Relaxed structures: I4/mcm Mo5Si3(100) on I4/mmm ZrH2(112)

1 cell of Mo5Si3(100) on 3 of ZrH2(112), with [001] along [1-10]; the film is strained by +3.7% and +1.4% in the plane and −1.5% along its normal. The learned potential PET-MAD placed the film on the substrate, for up to three pairs of terminations. DFT then relaxed up to 6 Å on each side of the interface, with the rest of the substrate held and the rest of the film rigid, and the same atoms of each slab alone.

The interface (42 H, 30 Mo, 18 Si and 21 Zr atoms), relaxed in r2SCAN+rVV10:
111
Lattice="0 4.9611 0 -9.9901 0 0 0 0 38.4" pbc="T T F"
H -7.472 1.185 6.727
H -4.142 1.185 6.727
H -0.812 1.185 6.727
H -7.47 3.775 6.725
H -4.14 3.775 6.725
H -0.81 3.775 6.725
Zr -9.123 4.96 7.129
Zr -5.793 4.96 7.129
Zr -2.462 4.96 7.129
Zr -7.539 2.48 8.425
Zr -4.209 2.48 8.425
Zr -0.879 2.48 8.425
H -9.2 1.294 8.563
H -5.87 1.294 8.563
H -2.54 1.294 8.563
H -9.2 3.667 8.561
H -5.87 3.667 8.561
H -2.54 3.667 8.561
Zr -9.314 0 10.183
Zr -5.984 0 10.183
Zr -2.654 0 10.183
H -7.653 1.263 10.16
H -4.323 1.263 10.16
H -0.993 1.263 10.16
H -7.654 3.698 10.16
H -4.324 3.698 10.16
H -0.993 3.698 10.16
H -9.442 1.24 11.811
H -6.112 1.24 11.811
H -2.782 1.24 11.811
Zr -7.777 2.481 11.811
Zr -4.447 2.481 11.811
Zr -1.117 2.481 11.811
H -9.442 3.721 11.811
H -6.112 3.721 11.811
H -2.782 3.721 11.811
Zr -9.573 4.96 13.415
Zr -6.259 0 13.466
Zr -2.919 0 13.472
H -4.582 1.246 13.491
H -7.909 1.277 13.502
H -1.247 1.262 13.483
H -7.908 3.684 13.502
H -4.582 3.716 13.491
H -1.248 3.699 13.483
H -9.679 1.335 15.055
H -9.679 3.622 15.051
H -6.358 1.208 15.175
H -3.053 1.251 15.173
Zr -7.999 2.48 15.245
Zr -4.716 2.482 15.186
Zr -1.401 2.481 15.189
H -3.053 3.712 15.173
H -6.359 3.755 15.175
Zr -9.671 4.956 16.55
Zr -6.464 0.002 16.89
Zr -3.242 0.002 16.856
H -4.871 1.328 16.872
H -4.871 3.638 16.87
H -1.366 3.792 16.946
H -1.363 1.166 16.953
H -8.123 1.281 17.025
H -8.12 3.678 17.028
Mo -5.308 2.484 18.385
Mo -1.089 0.009 18.731
Mo -8.186 1.267 19.055
Mo -8.184 3.707 19.057
Si -3.188 1.284 19.235
Si -3.188 3.691 19.237
Mo -5.448 0.007 19.829
Mo -0.832 2.489 19.938
Si -6.512 2.486 20.629
Si -9.74 0.008 20.753
Mo -2.375 0.008 21.343
Mo -3.977 2.486 21.325
Mo -7.367 0.006 21.691
Mo -8.923 2.489 21.735
Si -4.842 0.012 22.27
Si -1.496 2.48 22.305
Mo -5.935 2.488 23.136
Mo -0.377 0.008 23.17
Si -8.151 1.25 23.86
Mo -3.153 1.247 23.872
Si -8.153 3.729 23.863
Mo -3.15 3.728 23.853
Mo -5.908 0.009 24.578
Mo -0.402 2.483 24.579
Si -4.828 2.52 25.45
Si -1.478 4.931 25.452
Mo -8.929 0.006 26.003
Mo -7.368 2.486 26
Mo -3.937 0.011 26.466
Mo -2.372 2.485 26.47
Si -6.485 0.008 26.991
Si -9.813 2.481 26.992
Mo -0.871 0.008 27.901
Mo -5.444 2.488 27.898
Mo -8.151 1.242 28.612
Si -3.16 1.257 28.567
Mo -8.148 3.723 28.609
Si -3.156 3.737 28.565
Mo -5.43 0.007 29.286
Mo -0.882 2.488 29.286
Si -6.478 2.47 30.304
Si -9.823 4.952 30.304
Mo -2.426 0.026 30.643
Mo -3.89 2.509 30.64
Mo -9.016 2.46 31.017
Mo -7.286 4.939 31.019
Si -4.769 0.044 31.708
Si -1.544 2.513 31.707

The strained slab of I4/mcm Mo5Si3(100) alone (30 Mo and 18 Si atoms), relaxed in r2SCAN+rVV10:
48
Lattice="0 4.9611 0 -9.9901 0 0 0 0 26.88" pbc="T T F"
Mo -0.953 0.007 6.996
Mo -5.409 2.486 6.997
Si -3.18 1.248 7.145
Si -3.183 3.73 7.146
Mo -8.177 1.25 7.518
Mo -8.177 3.73 7.517
Mo -5.416 0.01 8.086
Mo -0.947 2.491 8.084
Si -9.797 0.01 9.086
Si -6.556 2.493 9.086
Mo -2.425 0.009 9.406
Mo -3.937 2.487 9.406
Mo -7.332 0.01 10.001
Mo -9.022 2.491 10
Si -4.822 0.016 10.52
Si -1.54 2.482 10.519
Mo -0.453 0.011 11.433
Mo -5.911 2.49 11.433
Mo -3.18 1.249 12.114
Si -8.178 1.252 12.101
Si -8.18 3.731 12.105
Mo -3.178 3.73 12.095
Mo -5.936 0.011 12.82
Mo -0.429 2.486 12.821
Si -4.856 2.523 13.692
Si -1.506 4.933 13.694
Mo -8.956 0.008 14.245
Mo -7.395 2.488 14.242
Mo -3.965 0.013 14.709
Mo -2.4 2.488 14.712
Si -6.513 0.01 15.233
Si -9.841 2.483 15.234
Mo -0.898 0.01 16.143
Mo -5.471 2.49 16.14
Si -3.188 1.259 16.809
Si -3.184 3.739 16.807
Mo -8.179 1.244 16.854
Mo -8.176 3.725 16.851
Mo -5.458 0.009 17.528
Mo -0.91 2.49 17.528
Si -6.505 2.473 18.546
Si -9.851 4.955 18.547
Mo -2.454 0.028 18.885
Mo -3.918 2.512 18.883
Mo -9.044 2.463 19.259
Mo -7.313 4.942 19.261
Si -1.571 2.515 19.949
Si -4.796 0.046 19.95

The interface (42 H, 30 Mo, 18 Si and 21 Zr atoms), relaxed in r2SCAN+rVV10:
111
Lattice="0 4.9611 0 -9.9901 0 0 0 0 38.4" pbc="T T F"
H -7.472 1.185 6.863
H -4.142 1.185 6.863
H -0.812 1.185 6.863
H -7.47 3.775 6.861
H -4.14 3.775 6.861
H -0.81 3.775 6.861
Zr -9.123 4.96 7.266
Zr -5.793 4.96 7.266
Zr -2.462 4.96 7.266
Zr -7.539 2.48 8.561
Zr -4.209 2.48 8.561
Zr -0.879 2.48 8.561
H -9.2 1.294 8.699
H -5.87 1.294 8.699
H -2.54 1.294 8.699
H -9.2 3.667 8.697
H -5.87 3.667 8.697
H -2.54 3.667 8.697
Zr -9.314 0 10.319
Zr -5.984 0 10.319
Zr -2.654 0 10.319
H -7.653 1.263 10.296
H -4.323 1.263 10.296
H -0.993 1.263 10.296
H -7.654 3.698 10.296
H -4.324 3.698 10.296
H -0.993 3.698 10.296
H -9.442 1.24 11.947
H -6.112 1.24 11.947
H -2.782 1.24 11.947
Zr -7.777 2.481 11.947
Zr -4.447 2.481 11.947
Zr -1.117 2.481 11.947
H -9.442 3.721 11.947
H -6.112 3.721 11.947
H -2.782 3.721 11.947
Zr -2.9 4.959 13.543
Zr -6.264 0.018 13.641
H -4.557 1.243 13.604
H -1.187 1.199 13.579
H -1.201 3.716 13.608
H -4.569 3.757 13.578
H -7.889 1.284 13.71
H -7.864 3.675 13.71
Zr -9.509 4.939 13.653
H -2.943 1.27 15.199
Zr -1.255 2.428 15.239
Zr -4.627 2.525 15.24
H -2.915 3.685 15.197
H -6.275 1.288 15.328
H -9.569 3.669 15.33
H -9.562 1.162 15.383
H -6.28 3.799 15.385
Zr -7.926 2.481 15.517
H -1.252 1.057 16.78
H -4.618 3.891 16.781
Zr -2.943 0.001 16.852
H -4.429 1.408 16.915
H -1.455 3.55 16.91
Zr -6.133 0.357 17.194
H -8.148 1.17 17.242
H -7.714 3.777 17.244
Zr -9.737 4.582 17.198
Si -1.321 1.31 18.688
Si -4.535 3.666 18.697
Mo -8.691 1.347 19.131
Mo -7.155 3.603 19.135
Mo -3.727 1.266 19.595
Mo -2.124 3.702 19.593
Si -6.245 1.133 19.987
Si -9.598 3.82 19.988
Mo -0.666 1.239 21.055
Mo -5.185 3.723 21.06
Si -2.925 0.001 21.66
Mo -7.919 2.479 21.662
Si -2.925 2.481 21.699
Mo -7.92 4.96 21.664
Mo -5.176 1.247 22.412
Mo -0.674 3.714 22.408
Si -9.562 1.243 23.292
Si -6.278 3.718 23.294
Mo -2.143 1.239 23.81
Mo -3.704 3.72 23.814
Mo -7.137 1.238 24.281
Mo -8.702 3.725 24.277
Si -4.596 1.27 24.831
Si -1.25 3.688 24.829
Mo -0.173 1.236 25.702
Mo -5.679 3.725 25.703
Si -7.923 0.002 26.42
Mo -2.92 0 26.41
Si -7.921 2.483 26.417
Mo -2.923 2.481 26.429
Mo -5.671 1.241 27.103
Mo -0.178 3.718 27.104
Si -1.256 1.232 28.033
Si -4.589 3.73 28.028
Mo -8.72 1.241 28.527
Mo -7.117 3.723 28.524
Mo -3.64 1.236 29.085
Mo -2.209 3.72 29.09
Si -6.263 1.243 29.468
Si -9.57 3.723 29.47
Mo -0.701 1.237 30.483
Mo -5.144 3.721 30.478
Mo -7.918 0.004 31
Mo -7.916 2.478 31.001
Si -2.926 2.476 31.322
Si -2.92 4.957 31.323
Mo -5.215 1.224 31.592
Mo -0.632 3.706 31.591

The strained slab of I4/mcm Mo5Si3(100) alone (30 Mo and 18 Si atoms), relaxed in r2SCAN+rVV10:
48
Lattice="0 4.9611 0 -9.9901 0 0 0 0 26.88" pbc="T T F"
Si -1.348 1.24 6.919
Si -4.453 3.717 6.92
Mo -8.842 1.241 7.6
Mo -6.948 3.721 7.601
Mo -3.673 1.238 7.991
Mo -2.127 3.721 7.991
Si -6.266 1.239 8.356
Si -9.523 3.72 8.355
Mo -0.642 1.24 9.352
Mo -5.158 3.719 9.352
Mo -7.895 2.479 10.035
Mo -7.895 4.96 10.033
Si -2.901 2.479 10.056
Si -2.901 4.959 10.057
Mo -0.64 3.718 10.749
Mo -5.16 1.241 10.752
Si -9.553 1.238 11.638
Si -6.237 3.722 11.638
Mo -2.118 1.238 12.167
Mo -3.68 3.719 12.171
Mo -7.113 1.237 12.637
Mo -8.678 3.724 12.634
Si -4.572 1.269 13.187
Si -1.226 3.687 13.186
Mo -0.149 1.235 14.059
Mo -5.654 3.724 14.06
Si -7.899 0.001 14.777
Si -7.897 2.482 14.773
Mo -2.899 2.479 14.786
Mo -2.896 4.96 14.766
Mo -5.647 1.24 15.46
Mo -0.154 3.717 15.46
Si -1.232 1.23 16.389
Si -4.565 3.728 16.385
Mo -8.696 1.24 16.883
Mo -7.093 3.721 16.881
Mo -3.616 1.234 17.442
Mo -2.185 3.719 17.446
Si -6.239 1.242 17.824
Si -9.546 3.722 17.827
Mo -0.677 1.235 18.84
Mo -5.12 3.72 18.835
Mo -7.894 0.003 19.357
Mo -7.892 2.477 19.358
Si -2.902 2.475 19.678
Si -2.896 4.956 19.68
Mo -5.191 1.223 19.949
Mo -0.608 3.705 19.948

The interface (42 H, 30 Mo, 18 Si and 21 Zr atoms), relaxed in r2SCAN+rVV10:
111
Lattice="0 4.9611 0 -9.9901 0 0 0 0 40.32" pbc="T T F"
H -7.47 3.775 7.349
H -4.14 3.775 7.349
H -0.81 3.775 7.349
H -7.472 1.185 7.351
H -4.142 1.185 7.351
H -0.812 1.185 7.351
Zr -9.123 4.96 7.754
Zr -5.793 4.96 7.754
Zr -2.462 4.96 7.754
Zr -7.539 2.48 9.049
Zr -4.209 2.48 9.049
Zr -0.879 2.48 9.049
H -9.2 1.294 9.188
H -5.87 1.294 9.188
H -2.54 1.294 9.188
H -9.2 3.667 9.185
H -5.87 3.667 9.185
H -2.54 3.667 9.185
Zr -9.314 0 10.807
Zr -5.984 0 10.807
Zr -2.654 0 10.807
H -7.653 1.263 10.784
H -4.323 1.263 10.784
H -0.993 1.263 10.784
H -7.654 3.698 10.784
H -4.324 3.698 10.784
H -0.993 3.698 10.784
H -9.442 1.24 12.435
H -6.112 1.24 12.435
H -2.782 1.24 12.435
Zr -7.777 2.481 12.435
Zr -4.447 2.481 12.435
Zr -1.117 2.481 12.435
H -9.442 3.721 12.435
H -6.112 3.721 12.435
H -2.782 3.721 12.435
Zr -6.204 0.001 14.041
Zr -2.857 0.005 14.111
H -7.865 1.243 14.086
H -4.512 1.268 14.142
H -7.86 3.704 14.094
H -4.51 3.707 14.119
H -1.195 1.264 14.15
H -1.208 3.683 14.155
Zr -9.548 4.956 14.157
H -6.249 1.275 15.614
H -6.247 3.61 15.591
H -9.584 3.64 15.707
H -9.54 1.212 15.845
H -2.894 1.273 15.84
Zr -7.981 2.474 15.803
H -2.832 3.724 15.821
Zr -1.162 2.441 15.938
Zr -4.562 2.504 15.873
Zr -6.509 4.848 17.144
H -4.534 4.078 17.236
H -8.267 3.9 17.265
Zr -2.589 0.045 17.441
H -5.12 1.368 17.482
H -7.767 1.424 17.648
H -1.031 3.717 17.602
H -0.923 1.211 17.672
Zr -9.542 4.816 18.661
Mo -6.219 2.062 18.893
Mo -4.57 4.421 19.091
Si -3.663 1.991 19.672
Si -7.056 4.525 19.782
Mo -2.555 4.595 20.61
Mo -8.108 2.089 20.684
Si -0.359 3.35 21.109
Si -0.367 0.893 21.172
Mo -5.351 0.841 21.378
Mo -5.362 3.3 21.387
Mo -2.568 2.106 21.985
Mo -8.143 4.578 22.042
Si -7.038 2.09 22.933
Si -3.653 4.571 22.902
Mo -9.625 2.114 23.398
Mo -1.068 4.58 23.4
Mo -4.543 2.097 23.918
Mo -6.172 4.578 23.923
Si -2.024 2.109 24.444
Si -8.696 4.578 24.469
Mo -7.606 2.096 25.315
Mo -3.122 4.585 25.315
Si -5.366 0.861 26.033
Mo -0.363 0.86 26.022
Si -5.364 3.343 26.029
Mo -0.366 3.34 26.042
Mo -3.122 2.102 26.747
Mo -7.605 4.576 26.749
Si -8.682 2.063 27.622
Si -2.042 4.613 27.619
Mo -6.165 2.099 28.149
Mo -4.559 4.582 28.146
Mo -1.084 2.102 28.678
Mo -9.643 4.575 28.683
Si -3.676 2.1 29.125
Si -7.046 4.578 29.126
Mo -8.143 2.1 30.093
Mo -2.587 4.584 30.091
Mo -5.361 0.859 30.713
Mo -5.36 3.339 30.713
Si -0.367 0.86 30.948
Si -0.372 3.34 30.954
Mo -2.684 2.096 31.406
Mo -8.041 4.572 31.406
Si -7.098 2.095 32.416
Si -3.627 4.576 32.414
Mo -4.667 2.1 33.025
Mo -6.054 4.581 33.025

The strained slab of I4/mcm Mo5Si3(100) alone (30 Mo and 18 Si atoms), relaxed in r2SCAN+rVV10:
48
Lattice="0 4.9611 0 -9.9901 0 0 0 0 28" pbc="T T F"
Mo -6.134 2.131 7.056
Mo -4.571 4.611 7.056
Si -3.616 2.13 7.571
Si -7.089 4.611 7.569
Mo -8.039 2.13 8.659
Mo -2.667 4.611 8.659
Si -0.358 0.89 9.077
Si -0.358 3.37 9.084
Mo -5.353 0.89 9.305
Mo -5.353 3.37 9.304
Mo -2.584 2.13 9.954
Mo -8.123 4.611 9.95
Si -7.008 2.129 10.901
Si -3.698 4.612 10.901
Mo -9.608 2.126 11.373
Mo -1.097 4.614 11.375
Mo -4.541 2.13 11.89
Mo -6.164 4.61 11.889
Si -2.013 2.139 12.412
Si -8.69 4.6 12.41
Mo -7.596 2.126 13.284
Mo -3.112 4.614 13.285
Si -5.356 0.891 14.002
Mo -0.353 0.89 13.991
Si -5.354 3.372 13.998
Mo -0.356 3.37 14.011
Mo -3.111 2.132 14.716
Mo -7.595 4.606 14.718
Si -8.672 2.093 15.591
Si -2.031 4.643 15.589
Mo -6.155 2.128 16.118
Mo -4.549 4.612 16.115
Mo -1.074 2.132 16.648
Mo -9.633 4.605 16.652
Si -3.666 2.13 17.094
Si -7.035 4.608 17.095
Mo -8.133 2.13 18.062
Mo -2.576 4.614 18.061
Mo -5.351 0.889 18.682
Mo -5.35 3.369 18.683
Si -0.356 0.89 18.918
Si -0.362 3.37 18.923
Mo -2.674 2.126 19.375
Mo -8.031 4.602 19.375
Si -7.088 2.125 20.385
Si -3.616 4.606 20.383
Mo -4.657 2.13 20.994
Mo -6.044 4.611 20.994
